Relaxed crystal structures

Y2Cr2O7 (Fd-3m), relaxed in r2SCAN:
{"group": "Fd-3m", "origin": 2, "cell": {"a": 9.929}, "sites": [["Y", "16d", 0.5, 0.5, 0.5], ["Cr", "16c", 0, 0, 0], ["O", "48f", 0.3273, 0.125, 0.125], ["O", "8b", 0.375, 0.375, 0.375]]}

Gd5Y3O12 (C2/c), relaxed in r2SCAN:
{"group": "I2/a", "cell": {"a": 10.736, "b": 10.723, "c": 10.729, "beta": 90.16}, "sites": [["Y", "4d", 0.25, 0.25, 0.25], ["Y", "4c", 0.75, 0.25, 0.25], ["Y", "4e", 0.25, 0.9669, 0], ["Gd", "4e", 0.25, 0.468, 0], ["Gd", "8f", 0.9676, 0.0005, 0.2492], ["Gd", "8f", 0.0003, 0.2489, 0.9681], ["O", "8f", 0.3899, 0.1523, 0.3781], ["O", "8f", 0.3788, 0.3886, 0.1521], ["O", "8f", 0.1538, 0.3805, 0.3907], ["O", "8f", 0.1125, 0.8479, 0.8798], ["O", "8f", 0.122, 0.6088, 0.651], ["O", "8f", 0.348, 0.6216, 0.8894]]}
